Relaxed surfaces of Ga3Al3O8 (Cm)

Miller indices refer to the conventional cell with roughly a = 11.9 Å, b = 3.0 Å, c = 11.1 Å, beta = 124.1°. A slab's termination, or an adsorbate's site, needn't be the most stable one. Unless it was free, the lattice is the bulk crystal's, which may come from another functional.

A (20-1) slab (6 Al, 6 Ga and 16 O atoms), relaxed in r2SCAN with the first 13 atoms held:
28
Lattice="2.9722 0 0 -1.4861 9.5293 0 0 0 26.4797" pbc="T T F"
O 0 7.352 10.741
Al 1.486 8.431 11.053
O 1.486 0.242 11.247
O 1.486 3.286 11.831
Ga 1.486 1.585 12.556
O 1.486 8.079 12.906
O 0 1.357 13.573
Al 0 7.866 13.815
O 0 6.243 14.527
O 0 9.083 15.14
Al 0 0.905 15.381
Ga 1.486 5.767 15.604
O 1.486 1.977 15.738
O 0 8.344 7.027
Al 1.486 8.03 7.748
O 1.486 6.38 8.545
O 1.486 9.222 9.216
Al 1.486 0.901 9.528
O 0 2.066 9.633
Ga 0 5.892 9.568
Ga 0 3.693 10.659
Ga 1.486 3.567 16.728
O 1.486 7.288 16.765
Al 0 8.445 16.878
O 0 0.116 17.183
O 0 3.175 17.797
Ga 0 1.474 18.679
O 1.486 1.09 19.523

A (001) slab (6 Al, 6 Ga and 16 O atoms), relaxed in r2SCAN with the first 12 atoms held:
28
Lattice="2.9722 0 0 -1.4861 5.9367 0 0 0 30.8378" pbc="T T F"
Al 0 3.803 11.725
O 0 5.66 12.056
Al 0 0.634 12.26
O 1.486 3.503 12.807
O 0 1.364 13.875
Ga 1.486 2.446 14.339
Ga 1.486 3.511 16.499
O 0 4.637 16.861
O 1.486 2.622 18.127
Ga 0 5.381 18.554
O 0 0.464 18.771
Al 0 2.277 19.203
Ga 0 3.382 6.966
O 1.486 4.542 7.311
O 0 2.513 8.603
Ga 1.486 5.276 9.017
O 1.486 0.357 9.255
Al 1.486 2.166 9.682
O 1.486 3.98 10.38
O 0 1.947 11.03
O 0 4.086 19.911
O 1.486 2.053 20.559
Al 1.486 3.912 21.249
O 1.486 5.765 21.572
Al 1.486 0.736 21.789
O 0 3.616 22.334
O 1.486 1.451 23.415
Ga 0 2.572 23.873

A (100) slab (9 Al, 9 Ga and 24 O atoms), relaxed in r2SCAN with the first 14 atoms held:
42
Lattice="2.9722 0 0 0 11.1721 0 0 0 28.204" pbc="T T F"
O 1.486 9.844 12.033
Ga 0 4.932 12.52
O 0 3.08 12.612
Al 1.486 1.982 12.879
Al 0 10.146 12.917
O 0 0.709 13.392
O 1.486 5.211 13.67
O 0 9.149 14.382
O 1.486 2.323 14.793
Ga 1.486 4.156 15.188
Al 0 1.084 15.34
Ga 1.486 9.318 15.548
O 1.486 0.004 15.649
O 0 4.503 16.17
O 0 6.833 6.967
Ga 1.486 1.502 7.236
O 1.486 10.784 7.272
Al 1.486 6.943 7.757
Al 0 9.858 7.965
O 0 1.814 8.42
O 1.486 8.695 8.418
O 1.486 5.992 9.304
O 0 10.365 9.743
Ga 0 1.04 10.107
Al 1.486 9.051 10.347
Ga 0 6.149 10.438
O 0 8.023 10.663
O 1.486 1.424 11.076
O 0 1.76 17.118
O 1.486 6.241 17.592
Ga 1.486 8.117 17.652
Al 0 5.212 17.873
Al 1.486 2.097 17.984
O 1.486 3.844 18.418
O 0 8.35 18.777
O 1.486 1.278 19.566
O 0 5.497 19.798
Al 1.486 4.319 20.204
Ga 0 7.394 20.422
Ga 0 1.489 20.765
O 0 3.374 20.876
O 1.486 7.534 21.349
